Relaxed structures from a DFT study of Sc on Ga's site next to a vacancy of N in GaN (P63mc)

They can include metastable forms and reference structures, such as a clean host or a free molecule. Learned potentials proposed many of the starting structures, and made any amorphous part.

A periodic cell (Ga77N77Sc, charge +3), relaxed in HSE06:
155
Lattice="11.1438 -2.7574 5.1846 -1.592 -8.2721 10.3692 6.3679 -5.5148 -10.3692" pbc="T T T"
N 7.962 -6.431 -8.413
Ga 6.405 -7.361 -7.746
N 9.531 -7.363 -5.832
N 12.712 -7.369 -5.838
N 6.364 -7.348 -5.819
N 4.771 -4.601 -5.832
Ga 6.383 -9.183 -5.182
Ga 4.774 -6.434 -5.173
Ga 7.951 -6.429 -5.179
Ga 11.065 -6.429 -5.182
N 6.377 -9.186 -3.235
N 9.553 -9.189 -3.232
N 12.733 -9.192 -3.225
N 15.918 -9.196 -3.226
N 4.778 -6.436 -3.23
N 7.964 -6.434 -3.234
N 11.149 -6.439 -3.238
N 3.188 -3.68 -3.232
N 6.365 -3.68 -3.238
Ga 4.782 -10.051 -2.605
Ga 7.966 -10.107 -2.591
Ga 11.129 -10.116 -2.586
Ga 14.291 -10.122 -2.556
Ga 9.545 -7.357 -2.588
Ga 12.704 -7.377 -2.555
Ga 6.373 -7.345 -2.591
Ga 15.926 -7.349 -2.571
Ga 4.778 -4.598 -2.593
Ga 7.951 -4.6 -2.606
N 6.428 -12.895 -0.653
N 4.78 -10.048 -0.652
N 7.964 -10.109 -0.639
N 11.145 -10.104 -0.636
N 14.328 -10.108 -0.629
N 9.556 -7.351 -0.638
N 12.741 -7.355 -0.628
N 3.181 -7.339 -0.641
N 6.374 -7.345 -0.64
N 4.781 -4.599 -0.642
N 7.95 -4.605 -0.649
N 11.162 -4.609 -0.648
N 3.191 -1.851 -0.642
Sc 4.747 -11.968 -0.092
Ga 9.553 -3.74 -0.073
Ga 8 -11.938 0.006
Ga 11.144 -11.935 0
Ga 14.329 -11.943 -0.001
Ga 6.396 -9.165 0.006
Ga 9.555 -9.187 0.002
Ga 12.731 -9.194 0.012
Ga 3.197 -9.143 0.022
Ga 4.784 -6.429 -0.001
Ga 7.961 -6.441 -0.003
Ga 11.145 -6.446 0.004
Ga 14.33 -6.435 0.009
Ga 3.201 -3.684 0.001
Ga 6.363 -3.682 -0.01
Ga 1.639 -0.933 0.018
N 4.767 -11.955 1.945
N 9.548 -3.712 1.938
N 9.547 -14.702 1.952
N 7.962 -11.946 1.956
N 11.143 -11.945 1.96
N 14.323 -11.943 1.952
N 3.188 -9.187 1.959
N 6.37 -9.196 1.954
N 9.55 -9.189 1.956
N 12.735 -9.19 1.957
N 1.593 -6.431 1.954
N 4.779 -6.434 1.952
N 7.959 -6.44 1.955
N 11.144 -6.435 1.959
N 3.186 -3.678 1.951
N 6.368 -3.676 1.952
Ga 6.381 -12.866 2.601
Ga 9.55 -12.864 2.591
Ga 12.735 -12.845 2.568
Ga 4.783 -10.101 2.601
Ga 7.963 -10.107 2.597
Ga 11.141 -10.1 2.586
Ga 14.327 -10.096 2.592
Ga 6.362 -7.359 2.587
Ga 9.551 -7.357 2.588
Ga 12.743 -7.354 2.584
Ga 3.19 -7.34 2.596
Ga 1.601 -4.597 2.594
Ga 4.771 -4.601 2.589
Ga 7.937 -4.613 2.566
Ga 11.161 -4.606 2.567
Ga 3.187 -1.846 2.587
Ga 6.343 -1.848 2.566
N 6.372 -12.866 4.548
N 12.758 -12.864 4.536
N 4.775 -10.115 4.548
N 11.145 -10.089 4.545
N 3.186 -7.354 4.543
N 6.351 -7.369 4.543
N 12.75 -7.351 4.538
N 1.592 -4.595 4.543
N 4.776 -4.595 4.544
N 7.933 -4.605 4.532
N 11.155 -4.572 4.534
N 9.557 -12.868 4.553
N 1.598 -10.113 4.552
N 7.962 -10.107 4.554
N 9.553 -7.343 4.552
Ga 4.775 -11.951 5.182
Ga 7.953 -11.94 5.194
Ga 11.107 -11.89 5.189
Ga 3.19 -9.187 5.189
Ga 6.362 -9.207 5.193
Ga 9.544 -9.189 5.195
Ga 12.744 -9.184 5.188
Ga 7.924 -6.501 5.186
Ga 11.175 -6.49 5.189
Ga 1.609 -6.429 5.182
Ga 4.767 -6.436 5.184
Ga 3.179 -3.684 5.187
Ga 6.34 -3.691 5.207
Ga 12.352 -14.504 5.323
Ga 9.534 -4.105 5.322
N 12.731 -14.704 7.143
N 11.153 -11.95 7.134
N 3.183 -9.189 7.138
N 1.603 -6.428 7.132
N 4.778 -6.43 7.134
N 7.963 -6.427 7.134
N 11.145 -6.425 7.134
N 7.964 -11.945 7.156
N 6.372 -9.194 7.156
N 9.551 -9.189 7.157
Ga 9.558 -12.873 7.769
Ga 12.75 -12.829 7.808
Ga 1.604 -10.12 7.773
Ga 4.766 -10.118 7.762
Ga 7.961 -10.109 7.787
Ga 11.153 -10.104 7.776
Ga 0.057 -7.378 7.762
Ga 3.194 -7.353 7.776
Ga 6.36 -7.347 7.768
Ga 9.555 -7.346 7.777
N 4.761 -10.118 9.72
N 11.157 -10.115 9.737
N 3.201 -7.352 9.73
N 6.37 -7.333 9.723
N 9.559 -7.34 9.736
N 7.964 -10.108 9.807
Ga 6.313 -9.16 10.296
Ga 9.602 -9.164 10.322
Ga 11.151 -11.956 10.366
Ga 3.179 -9.187 10.363
N 11.146 -11.957 12.319
N 6.335 -9.175 12.309
Ga 7.939 -10.122 12.409
N 9.562 -9.186 12.392

A periodic cell (Ga77N77Sc, charge +1), relaxed in HSE06:
155
Lattice="11.1438 -2.7574 5.1846 -1.592 -8.2721 10.3692 6.3679 -5.5148 -10.3692" pbc="T T T"
N 7.959 -6.434 -8.417
Ga 6.369 -7.35 -7.784
N 9.55 -7.356 -5.826
N 12.723 -7.368 -5.835
N 6.364 -7.349 -5.833
N 4.774 -4.598 -5.818
Ga 6.371 -9.187 -5.191
Ga 4.775 -6.436 -5.182
Ga 7.958 -6.434 -5.187
Ga 11.129 -6.432 -5.184
N 15.914 -9.177 -3.254
N 6.373 -9.188 -3.239
N 9.552 -9.192 -3.233
N 12.732 -9.194 -3.236
N 4.775 -6.437 -3.232
N 7.961 -6.434 -3.234
N 11.146 -6.435 -3.234
N 3.182 -3.681 -3.233
N 6.367 -3.678 -3.233
Ga 4.775 -10.069 -2.603
Ga 7.962 -10.109 -2.594
Ga 11.139 -10.114 -2.593
Ga 14.319 -10.111 -2.596
Ga 9.551 -7.355 -2.594
Ga 12.73 -7.36 -2.595
Ga 15.918 -7.353 -2.571
Ga 6.371 -7.348 -2.594
Ga 4.776 -4.598 -2.597
Ga 7.959 -4.596 -2.598
N 6.432 -12.901 -0.656
N 4.778 -10.038 -0.656
N 7.962 -10.11 -0.639
N 11.147 -10.11 -0.639
N 14.33 -10.108 -0.646
N 9.554 -7.353 -0.641
N 12.738 -7.352 -0.646
N 3.172 -7.335 -0.641
N 6.375 -7.34 -0.642
N 4.775 -4.599 -0.643
N 7.96 -4.594 -0.641
N 11.144 -4.597 -0.639
N 3.191 -1.853 -0.643
Sc 4.721 -11.98 -0.081
Ga 7.991 -11.947 0.001
Ga 11.152 -11.947 -0.001
Ga 14.326 -11.944 -0.006
Ga 3.18 -9.157 0.005
Ga 6.385 -9.167 0.002
Ga 9.556 -9.19 -0.001
Ga 12.736 -9.19 -0.003
Ga 4.777 -6.433 -0.003
Ga 7.965 -6.431 -0.004
Ga 11.144 -6.437 -0.004
Ga 14.326 -6.435 0.002
Ga 3.186 -3.685 -0.002
Ga 6.363 -3.68 -0.009
Ga 9.55 -3.684 -0.017
Ga 1.617 -0.937 0.004
N 9.544 -14.706 1.949
N 14.32 -11.942 1.948
N 6.359 -3.682 1.947
N 4.772 -11.951 1.97
N 11.146 -11.951 1.956
N 7.963 -11.949 1.954
N 3.184 -9.189 1.953
N 6.369 -9.192 1.954
N 9.553 -9.192 1.954
N 12.732 -9.188 1.95
N 1.585 -6.433 1.957
N 4.773 -6.438 1.951
N 7.957 -6.441 1.951
N 11.14 -6.432 1.953
N 3.179 -3.679 1.951
N 9.54 -3.69 1.957
Ga 6.376 -12.868 2.598
Ga 9.553 -12.868 2.592
Ga 12.736 -12.862 2.585
Ga 4.778 -10.103 2.599
Ga 7.962 -10.11 2.594
Ga 11.143 -10.109 2.591
Ga 14.322 -10.101 2.59
Ga 6.364 -7.356 2.592
Ga 9.55 -7.356 2.59
Ga 12.733 -7.352 2.59
Ga 3.18 -7.349 2.593
Ga 1.588 -4.593 2.59
Ga 4.766 -4.602 2.587
Ga 7.938 -4.612 2.58
Ga 11.147 -4.599 2.583
Ga 3.181 -1.843 2.591
Ga 6.343 -1.85 2.578
N 6.373 -12.868 4.549
N 9.557 -12.871 4.547
N 12.756 -12.894 4.544
N 1.594 -10.116 4.537
N 4.777 -10.108 4.549
N 7.962 -10.11 4.548
N 11.146 -10.117 4.547
N 3.18 -7.355 4.544
N 6.365 -7.355 4.546
N 9.55 -7.351 4.546
N 12.725 -7.341 4.546
N 1.589 -4.594 4.542
N 4.766 -4.602 4.541
N 7.939 -4.601 4.536
N 11.13 -4.562 4.542
Ga 12.692 -14.731 5.17
Ga 11.142 -11.952 5.187
Ga 4.779 -11.948 5.182
Ga 7.963 -11.947 5.187
Ga 3.183 -9.192 5.183
Ga 6.369 -9.194 5.187
Ga 9.553 -9.194 5.186
Ga 12.726 -9.18 5.188
Ga 1.594 -6.431 5.179
Ga 4.771 -6.439 5.183
Ga 7.955 -6.449 5.188
Ga 11.134 -6.43 5.187
Ga 3.179 -3.679 5.183
Ga 6.345 -3.69 5.184
Ga 9.507 -3.7 5.17
N 12.745 -14.716 7.116
N 11.146 -11.951 7.139
N 7.962 -11.948 7.142
N 3.182 -9.192 7.137
N 6.37 -9.192 7.143
N 9.552 -9.191 7.143
N 1.596 -6.43 7.132
N 4.777 -6.435 7.136
N 7.962 -6.433 7.14
N 11.136 -6.429 7.138
Ga 9.552 -12.87 7.775
Ga 12.739 -12.866 7.77
Ga 1.596 -10.118 7.773
Ga 4.774 -10.113 7.771
Ga 7.961 -10.11 7.779
Ga 11.141 -10.109 7.783
Ga 0.035 -7.374 7.765
Ga 3.189 -7.354 7.774
Ga 6.366 -7.353 7.775
Ga 9.55 -7.356 7.783
N 4.775 -10.113 9.729
N 7.961 -10.11 9.746
N 11.137 -10.109 9.747
N 3.202 -7.354 9.728
N 6.372 -7.354 9.731
N 9.552 -7.36 9.747
Ga 11.146 -11.956 10.361
Ga 3.184 -9.192 10.363
Ga 6.36 -9.19 10.352
Ga 9.548 -9.194 10.384
N 11.144 -11.959 12.315
N 6.349 -9.194 12.326
N 9.532 -9.202 12.404
Ga 7.909 -10.139 12.905

A periodic cell (Ga77N77Sc, charge +1), relaxed in HSE06:
155
Lattice="11.1438 -2.7574 5.1846 -1.592 -8.2721 10.3692 6.3679 -5.5148 -10.3692" pbc="T T T"
N 7.958 -6.434 -8.414
Ga 6.365 -7.352 -7.78
N 6.369 -7.351 -5.823
N 9.546 -7.368 -5.819
N 12.743 -7.369 -5.819
N 4.767 -4.594 -5.829
Ga 6.367 -9.192 -5.188
Ga 11.144 -6.491 -5.239
Ga 4.776 -6.433 -5.188
Ga 7.955 -6.43 -5.194
N 6.375 -9.189 -3.233
N 9.558 -9.207 -3.24
N 12.729 -9.209 -3.241
N 15.914 -9.189 -3.234
N 4.787 -6.433 -3.234
N 7.995 -6.427 -3.235
N 3.174 -3.677 -3.239
N 6.348 -3.675 -3.234
Ga 4.778 -10.109 -2.595
Ga 7.951 -10.122 -2.589
Ga 11.143 -10.133 -2.589
Ga 14.337 -10.12 -2.592
Ga 6.374 -7.356 -2.594
Ga 9.552 -7.401 -2.607
Ga 12.735 -7.402 -2.607
Ga 15.913 -7.355 -2.595
Ga 4.764 -4.595 -2.595
Ga 7.929 -4.579 -2.588
N 9.566 -7.348 -0.662
N 12.721 -7.348 -0.662
N 6.37 -12.865 -0.632
N 4.782 -10.109 -0.642
N 7.965 -10.111 -0.637
N 11.145 -10.116 -0.639
N 14.328 -10.107 -0.642
N 3.187 -7.352 -0.643
N 6.376 -7.352 -0.645
N 4.774 -4.595 -0.641
N 7.958 -4.592 -0.64
N 11.144 -4.598 -0.622
N 3.186 -1.838 -0.635
Ga 7.963 -11.951 0.008
Ga 11.141 -11.955 0.009
Ga 4.776 -11.946 -0.003
Ga 14.329 -11.948 -0.002
Ga 3.195 -9.189 -0.005
Ga 6.372 -9.191 -0.003
Ga 9.556 -9.197 -0.003
Ga 12.735 -9.198 -0.003
Ga 4.779 -6.434 -0.006
Ga 7.96 -6.429 -0.008
Ga 11.143 -6.434 0.021
Ga 14.325 -6.428 -0.007
Ga 3.184 -3.677 -0.002
Ga 6.363 -3.676 -0.002
Ga 1.591 -0.919 -0.003
N 3.202 -9.19 1.949
N 6.375 -9.192 1.949
N 9.556 -9.188 1.946
N 12.74 -9.189 1.946
N 4.781 -6.436 1.948
N 7.966 -6.436 1.943
N 9.553 -14.705 1.97
N 7.964 -11.953 1.972
N 11.138 -11.952 1.972
N 4.764 -11.947 1.952
N 14.33 -11.947 1.951
N 1.603 -6.421 1.95
N 11.143 -6.437 1.96
N 3.187 -3.675 1.954
N 6.369 -3.68 1.953
N 9.551 -3.674 1.956
Ga 6.358 -12.868 2.586
Ga 9.551 -12.873 2.609
Ga 12.743 -12.867 2.587
Ga 4.787 -10.108 2.592
Ga 7.964 -10.104 2.587
Ga 11.147 -10.104 2.587
Ga 14.333 -10.11 2.588
Ga 6.372 -7.353 2.586
Ga 9.551 -7.353 2.595
Ga 12.735 -7.354 2.596
Ga 3.19 -7.35 2.588
Ga 1.593 -4.589 2.588
Ga 4.777 -4.601 2.585
Ga 7.964 -4.6 2.587
Ga 11.144 -4.592 2.59
Ga 3.179 -1.842 2.577
Ga 6.374 -1.845 2.577
N 14.326 -15.624 4.548
N 6.357 -12.87 4.54
N 12.746 -12.87 4.541
N 1.594 -10.107 4.546
N 4.778 -10.11 4.546
N 7.964 -10.104 4.54
N 11.146 -10.103 4.538
N 3.184 -7.355 4.543
N 6.371 -7.353 4.541
N 9.554 -7.354 4.546
N 12.736 -7.351 4.545
N 1.589 -4.599 4.543
N 4.776 -4.603 4.54
N 7.965 -4.602 4.542
N 11.144 -4.594 4.544
N 9.552 -12.89 4.628
Ga 12.741 -14.703 5.176
Ga 4.765 -11.945 5.181
Ga 7.924 -11.928 5.174
Ga 11.18 -11.928 5.174
Ga 3.188 -9.189 5.187
Ga 6.367 -9.187 5.184
Ga 9.555 -9.189 5.185
Ga 12.742 -9.186 5.182
Ga 1.593 -6.437 5.185
Ga 4.776 -6.443 5.18
Ga 7.962 -6.439 5.183
Ga 11.144 -6.432 5.183
Ga 3.181 -3.701 5.173
Ga 6.372 -3.703 5.172
Ga 9.554 -3.678 5.18
N 12.699 -14.699 7.134
N 7.899 -11.909 7.121
N 11.205 -11.91 7.121
N 3.181 -9.192 7.14
N 6.357 -9.178 7.138
N 9.553 -9.19 7.138
N 1.593 -6.436 7.139
N 4.771 -6.44 7.135
N 7.958 -6.436 7.138
N 11.143 -6.43 7.137
Sc 9.552 -12.93 7.696
Ga 12.766 -12.851 7.782
Ga 1.591 -10.111 7.778
Ga 4.771 -10.107 7.778
Ga 7.947 -10.082 7.779
Ga 11.159 -10.083 7.779
Ga 0 -7.352 7.781
Ga 3.181 -7.357 7.78
Ga 9.553 -7.35 7.776
Ga 6.363 -7.348 7.78
N 4.775 -10.109 9.735
N 7.96 -10.106 9.732
N 11.144 -10.108 9.731
N 3.184 -7.354 9.737
N 9.552 -7.35 9.73
N 6.366 -7.35 9.736
Ga 7.955 -11.941 10.375
Ga 11.149 -11.942 10.377
Ga 3.183 -9.191 10.371
Ga 6.367 -9.189 10.369
Ga 9.553 -9.188 10.37
N 11.146 -11.946 12.328
N 6.368 -9.191 12.326
N 9.554 -9.19 12.324
Ga 7.963 -10.109 12.961

A periodic cell (Ga77N77Sc, net moment 1 μB), relaxed in HSE06:
155
Lattice="11.1438 -2.7574 5.1846 -1.592 -8.2721 10.3692 6.3679 -5.5148 -10.3692" pbc="T T T"
N 7.971 -6.441 -8.408
Ga 6.373 -7.357 -7.778
N 6.371 -7.353 -5.826
N 12.778 -7.379 -5.848
N 9.582 -7.343 -5.79
N 4.77 -4.596 -5.827
Ga 6.367 -9.189 -5.183
Ga 9.555 -9.188 -5.169
Ga 4.775 -6.432 -5.188
Ga 7.961 -6.433 -5.178
Ga 11.217 -6.491 -5.133
N 3.166 -3.674 -3.251
N 6.362 -9.193 -3.229
N 9.548 -9.159 -3.217
N 12.735 -9.186 -3.247
N 15.928 -9.194 -3.236
N 4.755 -6.431 -3.235
N 7.901 -6.428 -3.234
N 6.337 -3.667 -3.23
Ga 12.722 -7.319 -2.705
Ga 4.773 -10.112 -2.595
Ga 7.959 -10.097 -2.585
Ga 11.136 -10.092 -2.591
Ga 14.332 -10.102 -2.598
Ga 6.337 -7.358 -2.589
Ga 15.941 -7.359 -2.594
Ga 9.544 -7.292 -2.587
Ga 4.753 -4.593 -2.6
Ga 7.921 -4.592 -2.592
N 12.708 -7.332 -0.707
N 6.378 -12.87 -0.633
N 4.78 -10.112 -0.641
N 7.957 -10.117 -0.631
N 11.139 -10.11 -0.638
N 14.324 -10.102 -0.647
N 3.178 -7.352 -0.644
N 6.355 -7.355 -0.635
N 9.529 -7.363 -0.61
N 4.767 -4.594 -0.642
N 7.95 -4.596 -0.637
N 11.141 -4.6 -0.605
N 3.189 -1.839 -0.639
Ga 7.966 -11.953 0.011
Ga 4.786 -11.95 -0.001
Ga 11.142 -11.947 0.008
Ga 14.327 -11.942 -0.005
Ga 3.193 -9.189 -0.003
Ga 6.368 -9.192 0.003
Ga 9.545 -9.198 0.006
Ga 12.729 -9.175 -0.028
Ga 4.767 -6.432 -0.001
Ga 7.944 -6.433 0.005
Ga 11.125 -6.442 0.012
Ga 14.312 -6.431 -0.028
Ga 3.182 -3.673 0.005
Ga 6.36 -3.677 -0.005
Ga 9.546 -3.677 0
Ga 1.598 -0.923 0.002
N 14.327 -11.946 1.949
N 12.728 -9.183 1.933
N 6.367 -3.683 1.949
N 9.56 -14.706 1.963
N 7.974 -11.957 1.974
N 11.14 -11.953 1.969
N 4.793 -11.949 1.952
N 3.213 -9.184 1.951
N 6.377 -9.192 1.956
N 9.552 -9.196 1.959
N 1.6 -6.42 1.957
N 4.776 -6.431 1.954
N 7.956 -6.435 1.959
N 11.139 -6.439 1.962
N 3.188 -3.668 1.962
N 9.549 -3.677 1.955
Ga 6.373 -12.873 2.593
Ga 9.559 -12.88 2.624
Ga 12.742 -12.869 2.586
Ga 4.79 -10.112 2.594
Ga 7.964 -10.111 2.595
Ga 11.145 -10.107 2.589
Ga 14.313 -10.107 2.584
Ga 6.366 -7.353 2.594
Ga 9.547 -7.357 2.594
Ga 12.731 -7.352 2.593
Ga 3.187 -7.349 2.593
Ga 1.596 -4.588 2.597
Ga 4.775 -4.595 2.593
Ga 7.961 -4.598 2.589
Ga 11.146 -4.594 2.585
Ga 3.198 -1.835 2.609
Ga 6.381 -1.845 2.573
N 14.346 -15.63 4.539
N 6.358 -12.872 4.543
N 12.75 -12.871 4.535
N 1.596 -10.105 4.54
N 4.778 -10.11 4.549
N 7.961 -10.109 4.547
N 11.147 -10.108 4.542
N 3.184 -7.35 4.548
N 6.367 -7.352 4.549
N 9.554 -7.358 4.548
N 12.738 -7.352 4.547
N 4.775 -4.595 4.547
N 7.972 -4.606 4.543
N 11.152 -4.598 4.544
N 9.558 -12.893 4.623
N 1.597 -4.588 4.553
Ga 12.763 -14.706 5.172
Ga 4.767 -11.948 5.187
Ga 7.932 -11.941 5.182
Ga 11.178 -11.94 5.19
Ga 3.185 -9.188 5.186
Ga 6.367 -9.189 5.189
Ga 9.555 -9.195 5.187
Ga 12.736 -9.188 5.189
Ga 1.594 -6.429 5.188
Ga 4.775 -6.433 5.187
Ga 7.963 -6.44 5.185
Ga 11.145 -6.436 5.183
Ga 6.381 -3.698 5.17
Ga 9.561 -3.68 5.178
N 12.785 -14.699 7.122
N 7.887 -11.918 7.122
N 11.21 -11.922 7.125
N 3.18 -9.182 7.14
N 6.357 -9.173 7.142
N 9.552 -9.193 7.14
N 1.594 -6.422 7.142
N 4.77 -6.417 7.141
N 7.96 -6.429 7.139
N 11.145 -6.436 7.138
Sc 9.527 -13.021 7.698
Ga 12.768 -12.858 7.768
Ga 1.59 -10.109 7.772
Ga 4.769 -10.103 7.777
Ga 7.948 -10.099 7.775
Ga 11.154 -10.106 7.778
Ga 9.552 -7.352 7.776
Ga 0.006 -7.348 7.78
Ga 3.183 -7.344 7.78
Ga 6.362 -7.338 7.778
N 4.775 -10.108 9.733
N 7.96 -10.108 9.73
N 11.147 -10.105 9.733
N 3.187 -7.352 9.736
N 6.366 -7.346 9.733
N 9.551 -7.349 9.73
Ga 11.144 -11.946 10.369
Ga 3.185 -9.188 10.372
Ga 6.37 -9.188 10.363
Ga 9.553 -9.19 10.367
N 11.147 -11.942 12.326
N 6.376 -9.191 12.316
N 9.555 -9.192 12.321
Ga 7.966 -10.112 12.956
